Relaxed structures: amorphous Mg0.5Si0.5O1.09N0.27 on 4H-SiC

The learned potential PET-MAD made the insulator by melting and quenching. DFT then relaxed each cell, the stacks only partly.

A periodic stack with two interfaces, and hydrogen caps where the channel is cut (C120H24Mg25N16O63Si145), relaxed in r2SCAN:
393
Lattice="9.2284 5.328 0 -9.2284 5.328 0 0 0 46.1046" pbc="T T T"
Si 4.581 8.007 0.009
Si -0.007 0.018 0.114
Si 1.518 2.656 0.148
Si -6.156 5.328 0.072
C -0.024 7.114 0.544
C 6.144 7.104 0.527
C 3.071 1.775 0.638
C -1.533 4.434 0.572
C 1.51 4.445 0.617
C 4.602 4.437 0.639
C 7.68 4.434 0.6
C -3.079 7.081 0.622
C 3.06 7.083 0.614
C -0.02 1.776 0.703
C -4.619 4.44 0.652
C 1.522 9.769 0.658
Si -4.61 4.442 2.518
Si -1.534 4.441 2.481
Si 1.53 4.447 2.511
Si 4.613 4.441 2.507
Si -6.144 7.103 2.529
Si -3.071 7.099 2.493
Si -0.009 7.105 2.474
Si 3.072 7.097 2.503
Si 6.149 7.104 2.485
Si -1.542 9.758 2.504
Si 1.535 9.762 2.534
Si -0.006 1.778 2.561
C -1.538 0.888 3.142
C 1.538 0.888 3.142
C -6.152 3.552 3.142
C -3.076 3.552 3.142
C 0 3.552 3.142
C 3.076 3.552 3.142
C 6.152 3.552 3.142
C -4.614 6.216 3.142
C -1.538 6.216 3.142
C 1.538 6.216 3.142
C 4.614 6.216 3.142
C 0 8.88 3.142
Si -1.538 0.888 5.036
Si 1.538 0.888 5.036
Si -6.152 3.552 5.036
Si -3.076 3.552 5.036
Si 0 3.552 5.036
Si 3.076 3.552 5.036
Si 6.152 3.552 5.036
Si -4.614 6.216 5.036
Si -1.538 6.216 5.036
Si 1.538 6.216 5.036
Si 4.614 6.216 5.036
Si 0 8.88 5.036
C -3.076 1.776 5.666
C 0 1.776 5.666
C 3.076 1.776 5.666
C -7.69 4.44 5.666
C -4.614 4.44 5.666
C -1.538 4.44 5.666
C 1.538 4.44 5.666
C 4.614 4.44 5.666
C 7.69 4.44 5.666
C -3.076 7.104 5.666
C 0 7.104 5.666
C 3.076 7.104 5.666
Si -3.076 1.776 7.554
Si 0 1.776 7.554
Si 3.076 1.776 7.554
Si -7.69 4.44 7.554
Si -4.614 4.44 7.554
Si -1.538 4.44 7.554
Si 1.538 4.44 7.554
Si 4.614 4.44 7.554
Si 7.69 4.44 7.554
Si -3.076 7.104 7.554
Si 0 7.104 7.554
Si 3.076 7.104 7.554
C 0 0 8.178
C -4.614 2.664 8.178
C -1.538 2.664 8.178
C 1.538 2.664 8.178
C 4.614 2.664 8.178
C -6.152 5.328 8.178
C -3.076 5.328 8.178
C 0 5.328 8.178
C 3.076 5.328 8.178
C 6.152 5.328 8.178
C -1.538 7.992 8.178
C 1.538 7.992 8.178
Si 0 0 10.071
Si -4.614 2.664 10.071
Si -1.538 2.664 10.071
Si 1.538 2.664 10.071
Si 4.614 2.664 10.071
Si -6.152 5.328 10.071
Si -3.076 5.328 10.071
Si 0 5.328 10.071
Si 3.076 5.328 10.071
Si 6.152 5.328 10.071
Si -1.538 7.992 10.071
Si 1.538 7.992 10.071
C -3.076 1.776 10.702
C 0 1.776 10.702
C 3.076 1.776 10.702
C -7.69 4.44 10.702
C -4.614 4.44 10.702
C -1.538 4.44 10.702
C 1.538 4.44 10.702
C 4.614 4.44 10.702
C 7.69 4.44 10.702
C -3.076 7.104 10.702
C 0 7.104 10.702
C 3.076 7.104 10.702
H -3.076 1.776 11.772
H 0 1.776 11.772
H 3.076 1.776 11.772
H -7.69 4.44 11.772
H -4.614 4.44 11.772
H -1.538 4.44 11.772
H 1.538 4.44 11.772
H 4.614 4.44 11.772
H 7.69 4.44 11.772
H -3.076 7.104 11.772
H 0 7.104 11.772
H 3.076 7.104 11.772
H -3.076 1.776 15.632
H 0 1.776 15.632
H 3.076 1.776 15.632
H -7.69 4.44 15.632
H -4.614 4.44 15.632
H -1.538 4.44 15.632
H 1.538 4.44 15.632
H 4.614 4.44 15.632
H 7.69 4.44 15.632
H -3.076 7.104 15.632
H 0 7.104 15.632
H 3.076 7.104 15.632
C -3.076 1.776 16.702
C 0 1.776 16.702
C 3.076 1.776 16.702
C -7.69 4.44 16.702
C -4.614 4.44 16.702
C -1.538 4.44 16.702
C 1.538 4.44 16.702
C 4.614 4.44 16.702
C 7.69 4.44 16.702
C -3.076 7.104 16.702
C 0 7.104 16.702
C 3.076 7.104 16.702
Si 0 0 17.333
Si -4.614 2.664 17.333
Si -1.538 2.664 17.333
Si 1.538 2.664 17.333
Si 4.614 2.664 17.333
Si -6.152 5.328 17.333
Si -3.076 5.328 17.333
Si 0 5.328 17.333
Si 3.076 5.328 17.333
Si 6.152 5.328 17.333
Si -1.538 7.992 17.333
Si 1.538 7.992 17.333
C 0 0 19.227
C -4.614 2.664 19.227
C -1.538 2.664 19.227
C 1.538 2.664 19.227
C 4.614 2.664 19.227
C -6.152 5.328 19.227
C -3.076 5.328 19.227
C 0 5.328 19.227
C 3.076 5.328 19.227
C 6.152 5.328 19.227
C -1.538 7.992 19.227
C 1.538 7.992 19.227
Si -3.076 1.776 19.85
Si 0 1.776 19.85
Si 3.076 1.776 19.85
Si -7.69 4.44 19.85
Si -4.614 4.44 19.85
Si -1.538 4.44 19.85
Si 1.538 4.44 19.85
Si 4.614 4.44 19.85
Si 7.69 4.44 19.85
Si -3.076 7.104 19.85
Si 0 7.104 19.85
Si 3.076 7.104 19.85
C -3.076 1.776 21.738
C 0 1.776 21.738
C 3.076 1.776 21.738
C -7.69 4.44 21.738
C -4.614 4.44 21.738
C -1.538 4.44 21.738
C 1.538 4.44 21.738
C 4.614 4.44 21.738
C 7.69 4.44 21.738
C -3.076 7.104 21.738
C 0 7.104 21.738
C 3.076 7.104 21.738
Si -1.538 0.888 22.369
Si 1.538 0.888 22.369
Si -6.152 3.552 22.369
Si -3.076 3.552 22.369
Si 0 3.552 22.369
Si 3.076 3.552 22.369
Si 6.152 3.552 22.369
Si -4.614 6.216 22.369
Si -1.538 6.216 22.369
Si 1.538 6.216 22.369
Si 4.614 6.216 22.369
Si 0 8.88 22.369
C -1.538 0.888 24.262
C 1.538 0.888 24.262
C -6.152 3.552 24.262
C -3.076 3.552 24.262
C 0 3.552 24.262
C 3.076 3.552 24.262
C 6.152 3.552 24.262
C -4.614 6.216 24.262
C -1.538 6.216 24.262
C 1.538 6.216 24.262
C 4.614 6.216 24.262
C 0 8.88 24.262
Si 3.075 1.781 24.843
Si -3.074 1.775 24.945
Si -0.003 1.78 24.864
Si -4.614 4.445 24.88
Si -1.53 4.443 24.887
Si 1.547 4.449 24.884
Si 4.622 4.428 24.904
Si -3.067 7.105 24.909
Si 0.004 7.103 24.908
Si 3.076 7.104 24.931
Si -1.544 9.759 24.881
Si 1.53 9.761 24.884
C 0 1.79 26.739
C 3.057 1.79 26.689
C 4.645 4.391 26.813
C -4.619 4.483 26.75
C -1.508 4.457 26.756
C 1.577 4.463 26.752
C -3.052 7.102 26.82
C 0.016 7.116 26.804
C -1.546 9.75 26.755
C 1.51 9.769 26.8
C -3.068 1.776 26.949
C 3.09 7.11 26.867
Si 1.549 2.688 27.3
Si -6.18 5.377 27.3
Si 9.17 5.355 27.308
Si -1.489 2.716 27.429
Si -3.045 5.319 27.368
Si 0.048 5.353 27.438
Si -4.639 7.906 27.395
Si -4.629 2.76 27.52
Si 3.135 5.29 27.453
Si 6.173 5.253 27.457
Si -1.509 7.986 27.5
Si 1.529 7.998 27.457
O -6.43 5.59 28.914
O 1.451 2.783 28.95
O -3.031 5.162 28.998
O 8.971 5.393 28.99
O -4.859 7.676 29.011
O -1.169 2.897 29.065
O 6.322 4.897 29.147
N 0.179 5.282 29.146
O 3.385 5.264 29.074
O -1.358 8.04 29.111
N -4.785 3.066 29.197
O 1.513 8.066 29.167
Si 0.228 3.681 29.627
Mg 3.145 7.01 29.85
Si -4.024 4.342 29.995
Mg -7.897 4.636 29.978
Si 7.715 5.2 30.071
Mg -0.021 7.047 30.131
Mg 4.503 3.947 30.218
Si -5.99 6.687 30.191
O -4.781 5.638 30.77
O 7.198 6.362 30.984
O 3.284 2.735 31.109
O -7.327 6.084 31.078
O 0.177 3.4 31.214
O -0.479 9.703 31.222
O -3.331 3.729 31.32
Mg -1.651 2.817 31.379
O 3.424 6.592 31.723
Mg 1.652 2.43 32.072
O 0.803 7.16 32.175
O -3.551 8.26 32.151
Mg 4.958 7.718 32.414
Mg -4.032 6.333 32.474
Si 2.293 6.916 32.863
Si -0.32 9.931 32.869
O 5.983 5.431 33.166
O 3.225 8.384 33.346
Si 6.118 3.766 33.426
O 1.18 9.789 33.416
O -0.738 0.722 33.499
O -2.463 5.672 33.492
O -1.385 8.847 33.52
O -5.633 5.844 33.649
N -2.493 2.757 33.669
Mg -0.638 6.801 33.698
O 1.981 3.192 33.825
O -0.296 4.619 33.882
Si -6.503 4.511 33.957
Si 6.982 6.456 33.978
Si -1.93 4.312 34.224
N 2.159 5.935 34.212
Si 1.272 4.512 34.445
Mg 3.405 2.242 34.837
N 5.393 3.426 34.908
O -6.467 4.364 35.591
O 6.592 6.007 35.555
O -0.163 7.051 35.594
O -2.09 4.332 35.848
N 1.76 1.475 36.102
Si 5.701 4.612 36.084
N 1.111 4.324 36.191
Mg 2.622 5.902 36.25
Mg -2.478 2.519 36.636
Si 0.833 2.73 36.597
Si -7.404 5.218 36.636
O 0.47 9.6 36.73
O 4.3 5.032 36.776
Si 0.397 7.955 36.799
Mg -0.836 5.439 37
O -0.579 2.467 37.303
O 1.878 7.44 37.287
O 6.619 4.157 37.412
O -0.855 7.522 37.859
O 5.298 7.559 37.857
O -6.626 5.19 38.121
O 3.404 2.512 38.421
Mg 3.269 8.465 38.424
Mg 4.6 4.006 38.486
Si -1.917 8.555 38.602
O -1.141 4.93 38.939
Mg -0.687 2.954 39.219
Si -6.518 6.609 39.153
Si 5.504 7.014 39.409
O -3.197 8.055 39.406
O -0.79 9.3 39.578
O 4.858 5.527 39.715
O -2.112 1.678 39.816
N 1.15 1.681 39.79
O 1.827 8.338 40.084
N -4.746 2.836 40.176
O -5.544 6.053 40.412
Si -0.927 5.369 40.532
Si 0.22 8.342 40.616
Mg -0.632 0.516 40.675
O 0.089 4.007 40.87
Mg -4.489 7.757 40.97
N -0.288 6.841 41.072
Si 1.264 2.827 41.183
Mg -4.178 4.553 41.214
Si 3.12 7.982 41.169
O -2.313 5.191 41.425
Mg 4.077 5.057 41.514
N 2.818 3.364 41.587
Mg -7.211 5.515 41.749
O 0.283 9.563 41.736
O 2.877 6.558 41.879
N 0.475 1.662 42.246
O 5.638 3.798 42.169
N -5.979 3.964 42.242
Mg -1.695 6.021 43.355
Mg 1.643 6.248 43.445
Mg 2.97 3.347 43.624
Mg -0.072 9.054 43.597
Si 5.975 3.555 43.764
Si 0.101 1.767 43.864
Si -6.13 3.657 43.884
N -1.744 8.08 44.215
O 0.013 5.468 44.339
N 1.641 8.146 44.329
O -1.229 2.51 44.44
N 4.663 2.71 44.403
O 6.118 5.094 44.432
O -3.051 5.244 44.431
O 2.936 5.169 44.443
O 0.038 0.21 44.51
O -4.854 2.818 44.482
O -6.197 5.179 44.531
O 1.413 2.524 44.571
Si -3.094 5.309 46.021
Si -0.016 5.339 45.993
Si -1.597 7.978 45.994
Si -1.523 2.667 46.085
Si 3.067 5.296 46.077
Si 6.125 5.301 46.072
Si -4.603 7.97 46.087
Si 1.532 7.998 46.075

A periodic stack with two interfaces, and hydrogen caps where the channel is cut (C120H24Mg25N16O63Si145), relaxed in r2SCAN:
393
Lattice="9.2284 5.328 0 -9.2284 5.328 0 0 0 45.2548" pbc="T T T"
Si 0.003 0.05 0.013
Si 4.619 2.698 0.012
Si -6.079 5.36 0.092
Si -3.049 5.37 0.085
Si -1.522 8.037 0.073
Si 1.536 8.03 0.117
C 1.529 4.421 0.484
C 4.609 4.49 0.523
C -3.07 1.826 0.566
C 0 1.8 0.625
C 3.081 1.817 0.623
C -7.661 4.493 0.618
C -1.526 4.49 0.637
C 7.691 4.487 0.609
C -4.58 4.45 0.664
C 0.002 7.132 0.71
C 3.067 7.131 0.666
C -3.078 7.165 0.653
Si -3.073 1.787 2.471
Si 0.001 1.783 2.503
Si 3.072 1.786 2.52
Si -4.605 4.431 2.531
Si -1.536 4.447 2.513
Si 1.532 4.428 2.475
Si 4.614 4.45 2.488
Si -7.684 4.451 2.526
Si 7.69 4.455 2.511
Si -3.077 7.116 2.535
Si 3.078 7.105 2.53
Si -0.003 7.103 2.553
C -1.538 0.888 3.142
C 1.538 0.888 3.142
C -6.152 3.552 3.142
C -3.076 3.552 3.142
C 0 3.552 3.142
C 3.076 3.552 3.142
C 6.152 3.552 3.142
C -4.614 6.216 3.142
C -1.538 6.216 3.142
C 1.538 6.216 3.142
C 4.614 6.216 3.142
C 0 8.88 3.142
Si -1.538 0.888 5.036
Si 1.538 0.888 5.036
Si -6.152 3.552 5.036
Si -3.076 3.552 5.036
Si 0 3.552 5.036
Si 3.076 3.552 5.036
Si 6.152 3.552 5.036
Si -4.614 6.216 5.036
Si -1.538 6.216 5.036
Si 1.538 6.216 5.036
Si 4.614 6.216 5.036
Si 0 8.88 5.036
C -3.076 1.776 5.666
C 0 1.776 5.666
C 3.076 1.776 5.666
C -7.69 4.44 5.666
C -4.614 4.44 5.666
C -1.538 4.44 5.666
C 1.538 4.44 5.666
C 4.614 4.44 5.666
C 7.69 4.44 5.666
C -3.076 7.104 5.666
C 0 7.104 5.666
C 3.076 7.104 5.666
Si -3.076 1.776 7.554
Si 0 1.776 7.554
Si 3.076 1.776 7.554
Si -7.69 4.44 7.554
Si -4.614 4.44 7.554
Si -1.538 4.44 7.554
Si 1.538 4.44 7.554
Si 4.614 4.44 7.554
Si 7.69 4.44 7.554
Si -3.076 7.104 7.554
Si 0 7.104 7.554
Si 3.076 7.104 7.554
C 0 0 8.178
C -4.614 2.664 8.178
C -1.538 2.664 8.178
C 1.538 2.664 8.178
C 4.614 2.664 8.178
C -6.152 5.328 8.178
C -3.076 5.328 8.178
C 0 5.328 8.178
C 3.076 5.328 8.178
C 6.152 5.328 8.178
C -1.538 7.992 8.178
C 1.538 7.992 8.178
Si 0 0 10.071
Si -4.614 2.664 10.071
Si -1.538 2.664 10.071
Si 1.538 2.664 10.071
Si 4.614 2.664 10.071
Si -6.152 5.328 10.071
Si -3.076 5.328 10.071
Si 0 5.328 10.071
Si 3.076 5.328 10.071
Si 6.152 5.328 10.071
Si -1.538 7.992 10.071
Si 1.538 7.992 10.071
C -3.076 1.776 10.702
C 0 1.776 10.702
C 3.076 1.776 10.702
C -7.69 4.44 10.702
C -4.614 4.44 10.702
C -1.538 4.44 10.702
C 1.538 4.44 10.702
C 4.614 4.44 10.702
C 7.69 4.44 10.702
C -3.076 7.104 10.702
C 0 7.104 10.702
C 3.076 7.104 10.702
H -3.076 1.776 11.772
H 0 1.776 11.772
H 3.076 1.776 11.772
H -7.69 4.44 11.772
H -4.614 4.44 11.772
H -1.538 4.44 11.772
H 1.538 4.44 11.772
H 4.614 4.44 11.772
H 7.69 4.44 11.772
H -3.076 7.104 11.772
H 0 7.104 11.772
H 3.076 7.104 11.772
H -3.076 1.776 15.632
H 0 1.776 15.632
H 3.076 1.776 15.632
H -7.69 4.44 15.632
H -4.614 4.44 15.632
H -1.538 4.44 15.632
H 1.538 4.44 15.632
H 4.614 4.44 15.632
H 7.69 4.44 15.632
H -3.076 7.104 15.632
H 0 7.104 15.632
H 3.076 7.104 15.632
C -3.076 1.776 16.702
C 0 1.776 16.702
C 3.076 1.776 16.702
C -7.69 4.44 16.702
C -4.614 4.44 16.702
C -1.538 4.44 16.702
C 1.538 4.44 16.702
C 4.614 4.44 16.702
C 7.69 4.44 16.702
C -3.076 7.104 16.702
C 0 7.104 16.702
C 3.076 7.104 16.702
Si 0 0 17.333
Si -4.614 2.664 17.333
Si -1.538 2.664 17.333
Si 1.538 2.664 17.333
Si 4.614 2.664 17.333
Si -6.152 5.328 17.333
Si -3.076 5.328 17.333
Si 0 5.328 17.333
Si 3.076 5.328 17.333
Si 6.152 5.328 17.333
Si -1.538 7.992 17.333
Si 1.538 7.992 17.333
C 0 0 19.227
C -4.614 2.664 19.227
C -1.538 2.664 19.227
C 1.538 2.664 19.227
C 4.614 2.664 19.227
C -6.152 5.328 19.227
C -3.076 5.328 19.227
C 0 5.328 19.227
C 3.076 5.328 19.227
C 6.152 5.328 19.227
C -1.538 7.992 19.227
C 1.538 7.992 19.227
Si -3.076 1.776 19.85
Si 0 1.776 19.85
Si 3.076 1.776 19.85
Si -7.69 4.44 19.85
Si -4.614 4.44 19.85
Si -1.538 4.44 19.85
Si 1.538 4.44 19.85
Si 4.614 4.44 19.85
Si 7.69 4.44 19.85
Si -3.076 7.104 19.85
Si 0 7.104 19.85
Si 3.076 7.104 19.85
C -3.076 1.776 21.738
C 0 1.776 21.738
C 3.076 1.776 21.738
C -7.69 4.44 21.738
C -4.614 4.44 21.738
C -1.538 4.44 21.738
C 1.538 4.44 21.738
C 4.614 4.44 21.738
C 7.69 4.44 21.738
C -3.076 7.104 21.738
C 0 7.104 21.738
C 3.076 7.104 21.738
Si -1.538 0.888 22.369
Si 1.538 0.888 22.369
Si -6.152 3.552 22.369
Si -3.076 3.552 22.369
Si 0 3.552 22.369
Si 3.076 3.552 22.369
Si 6.152 3.552 22.369
Si -4.614 6.216 22.369
Si -1.538 6.216 22.369
Si 1.538 6.216 22.369
Si 4.614 6.216 22.369
Si 0 8.88 22.369
C -1.538 0.888 24.262
C 1.538 0.888 24.262
C -6.152 3.552 24.262
C -3.076 3.552 24.262
C 0 3.552 24.262
C 3.076 3.552 24.262
C 6.152 3.552 24.262
C -4.614 6.216 24.262
C -1.538 6.216 24.262
C 1.538 6.216 24.262
C 4.614 6.216 24.262
C 0 8.88 24.262
Si -0.007 1.77 24.884
Si 3.065 1.777 24.877
Si -4.613 4.439 24.901
Si -1.545 4.443 24.899
Si 1.539 4.439 24.908
Si 4.615 4.439 24.904
Si -3.079 7.098 24.93
Si 0 7.088 24.933
Si 3.077 7.098 24.882
Si 6.143 7.095 24.882
Si -1.54 9.754 24.875
Si 1.538 9.753 24.88
C 3.022 1.763 26.736
C 3.069 7.07 26.745
C -1.535 9.718 26.736
C -0.041 1.738 26.786
C -4.632 4.424 26.784
C -1.567 4.422 26.777
C 1.534 4.415 26.81
C 4.615 4.421 26.79
C -3.101 7.081 26.849
C 6.11 7.058 26.76
C 1.528 9.711 26.766
C -0.002 7.042 26.902
Si -0.003 10.599 27.318
Si -1.619 2.628 27.356
Si 1.489 2.638 27.382
Si 4.546 2.649 27.407
Si -6.187 5.326 27.364
Si 6.169 5.278 27.384
Si 1.577 7.933 27.419
Si 4.577 7.962 27.387
Si -0.022 5.227 27.468
Si -3.114 5.304 27.498
Si 3.093 5.316 27.467
Si -1.557 7.961 27.499
O 4.278 2.626 28.989
O 1.219 2.749 29.05
O 6.484 5.19 29.017
O -6.318 5.419 28.965
O -0.024 10.421 29.002
N -1.741 2.735 29.081
O 1.881 7.926 29.098
N 4.584 7.947 29.143
O -0.146 4.937 29.185
N 3.133 5.454 29.156
N -1.486 8.091 29.225
N -3.163 5.178 29.26
Si -1.413 9.725 29.638
Si -3.241 3.497 29.737
Si -0.233 3.262 29.771
Si 3.222 7.001 29.802
Mg -7.535 4.367 30.024
Mg -4.878 6.226 30.055
Mg 3.096 3.677 30.201
Mg -1.403 6.272 30.209
O 7.773 4.795 31.198
N -0.338 2.727 31.335
O -3.192 3.281 31.326
O 2.91 7.017 31.411
O -4.609 7.74 31.402
Mg -2.183 1.54 31.53
O -5.75 4.892 31.47
Mg 5.984 4.017 31.599
O 1.93 4.126 31.773
O 1.016 9.777 31.868
O -0.535 6.29 32.039
O 5.57 5.734 32.179
O 1.974 1.562 32.299
Si 1.011 2.893 32.316
Mg 1.395 5.946 32.33
Si -6.984 5.311 32.428
Mg -4.428 3.962 32.628
Si -4.083 7.303 32.883
N -2.534 7.973 32.943
Mg 4.03 6.356 32.998
Mg -0.517 9.646 33.084
O -4.075 5.753 33.353
Si -1.247 6.973 33.365
O 4.051 2.789 33.82
O 0.572 3.089 33.88
O -6.713 4.879 33.991
O 4.815 7.806 33.992
O -0.136 7.96 34.109
O 2.393 5.865 34.154
O -1.905 2.616 34.64
O -1.556 5.922 34.598
N 0.034 0.515 34.811
Si -0.338 2.212 34.928
Mg -3.364 5.531 35.148
Si -7.573 5.476 35.24
Si -3.433 2.537 35.273
Si 3.812 2.638 35.376
Si 2.387 5.464 35.719
O -6.577 6.778 35.775
Mg -0.386 6.898 35.81
O -3.977 7.344 35.953
N -4.064 3.883 36.133
N 3.238 4.008 36.157
O 5.989 6.574 36.343
O 0.097 2.727 36.394
O -7.638 4.441 36.501
N 0.925 5.599 36.716
O 3.164 6.59 36.727
Mg -0.436 9.882 36.978
Mg 1.855 2.738 37.092
Mg 3.186 8.68 37.08
N -1.451 7.908 37.314
Si -3.147 7.417 37.432
Mg 4.531 5.078 37.478
Mg -0.412 4.046 37.725
Si -3.541 4.207 37.746
Si -2.565 1.584 37.889
N -3.199 5.836 38.027
N -2.211 3.212 38.138
O 7.941 5.921 38.12
Si 1.687 6.337 38.084
O 5.31 3.324 38.18
O -4.811 3.765 38.725
O 2.131 7.803 38.667
O 5.429 6.293 38.782
O 1.335 3.237 38.86
O 2.762 5.357 38.99
Si -0.952 7.633 38.958
O 0.134 6.298 39.064
O -0.211 9.045 39.373
Mg 4.001 7.337 39.587
Si 2.33 3.994 39.879
Mg 8.237 5.44 39.991
O -2.137 7.266 40.028
Mg 5.591 3.311 40.106
Mg -3.021 5.438 40.133
Mg 1.32 8.522 40.441
O 3.639 3.282 40.549
O 6.741 4.647 41.031
Mg -0.053 5.466 40.978
O -1.541 4.226 41.063
O 1.568 4.489 41.222
O 2.963 7.762 41.342
O -0.194 1.704 41.417
O -2.693 1.89 41.459
O -4.49 5.783 41.506
O -7.575 5.2 41.623
O 0.187 7.311 41.554
O 4.459 5.795 41.661
Si -1.443 2.846 41.941
Si 6.07 5.748 41.968
Mg -5.888 4.211 42.219
Mg 2.961 3.743 42.42
Si 0.843 0.986 42.496
Si 3.598 6.862 42.6
Si -4.439 6.26 43.017
Si 0.005 7.306 43.112
O 1.633 2.25 43.418
N -1.287 2.932 43.549
O 6.215 5.402 43.549
O -4.657 7.851 43.525
N 4.304 8.046 43.516
O 0.062 0.126 43.635
O 2.963 5.562 43.553
O -0.029 5.732 43.614
O -5.784 5.515 43.701
O -3.147 5.6 43.713
O -1.344 8.011 43.689
O 1.357 8.01 43.73
Si -1.512 2.739 45.143
Si 1.511 2.589 45.151
Si -4.635 2.695 45.182
Si -0.025 5.378 45.237
Si 3.042 5.409 45.239
Si 6.18 5.404 45.187
